Relaxed structures: In0.75Al0.25As/In0.9375Ga0.0625P on InP(001)

Each layer is strained to the substrate's lattice, and an alloy is one quasirandom cell.

A superlattice of the two layers (Al5As24GaIn42P24), relaxed in r2SCAN:
96
Lattice="8.3226 0 0 0 8.3226 0 0 0 35.7033" pbc="T T T"
In 4.149 0.002 0.725
Al 4.151 4.162 0.724
In 0.012 0.002 0.775
In 0.012 4.16 0.791
As 2.211 4.174 2.228
As 6.114 4.162 2.194
As 6.218 0 2.286
As 2.106 8.31 2.322
In 2.151 2.105 3.821
In 6.173 2.105 3.804
In 6.177 6.218 3.81
In 2.153 6.217 3.87
As 8.317 2.093 5.269
As 8.301 6.233 5.311
As 4.169 2.083 5.49
As 4.196 6.241 5.531
In 8.292 0.021 6.848
In 8.292 4.144 6.85
Al 4.182 0.019 6.855
Al 4.183 4.143 6.851
As 2.18 4.16 8.237
As 2.187 0.002 8.26
As 6.133 4.059 8.337
As 6.124 0.102 8.359
In 2.138 2.095 9.819
Al 6.184 2.096 9.814
In 2.145 6.228 9.813
In 6.183 6.229 9.809
As 8.221 2.082 11.185
As 0.002 6.245 11.281
As 4.267 2.179 11.361
As 4.165 6.145 11.459
In 8.299 0.028 12.805
In 8.302 4.137 12.806
In 4.181 0.025 12.862
Al 4.182 4.138 12.855
As 2.169 4.134 14.264
As 6.153 4.157 14.313
As 2.062 0.019 14.366
As 6.258 0.001 14.417
In 2.093 2.106 15.915
In 6.231 2.108 15.934
In 2.095 6.211 15.871
In 6.232 6.212 15.932
As 0.008 2.104 17.471
As 4.155 2.085 17.497
As 0.021 6.216 17.46
As 4.144 6.235 17.487
In 0.01 8.321 19.012
In 0.012 4.161 19.061
In 4.152 4.16 19.063
In 4.152 8.321 19.052
P 2.071 0.012 20.519
P 6.252 0.001 20.488
P 2.081 4.148 20.54
P 6.244 4.159 20.509
In 2.079 2.075 22.025
In 6.246 2.075 21.97
In 2.079 6.246 21.973
In 6.246 6.246 21.959
P 4.168 6.244 23.42
P 8.318 6.243 23.425
P 4.188 2.078 23.468
P 8.298 2.079 23.473
In 4.188 4.184 24.911
In 8.298 4.184 24.913
In 4.188 8.3 24.91
In 8.297 8.299 24.913
P 2.081 4.162 26.333
P 2.081 8.322 26.327
P 6.243 4.265 26.428
P 6.242 8.219 26.422
In 2.079 2.076 27.782
In 6.245 2.077 27.782
In 2.079 6.246 27.783
Ga 6.243 6.246 27.782
P 4.266 6.247 29.135
P 8.218 6.255 29.145
P 4.163 2.076 29.228
P 8.322 2.067 29.239
In 4.187 4.186 30.635
In 8.298 4.185 30.635
In 4.186 8.298 30.654
In 8.297 8.298 30.686
P 2.08 4.185 32.063
P 6.244 4.164 32.12
P 2.097 8.301 32.115
P 6.224 8.32 32.171
In 2.095 2.104 33.538
In 6.228 2.103 33.602
In 2.095 6.219 33.582
In 6.227 6.219 33.606
P 0.019 2.085 35.017
P 0.008 6.238 35.03
P 4.142 2.189 35.075
P 4.152 6.135 35.088
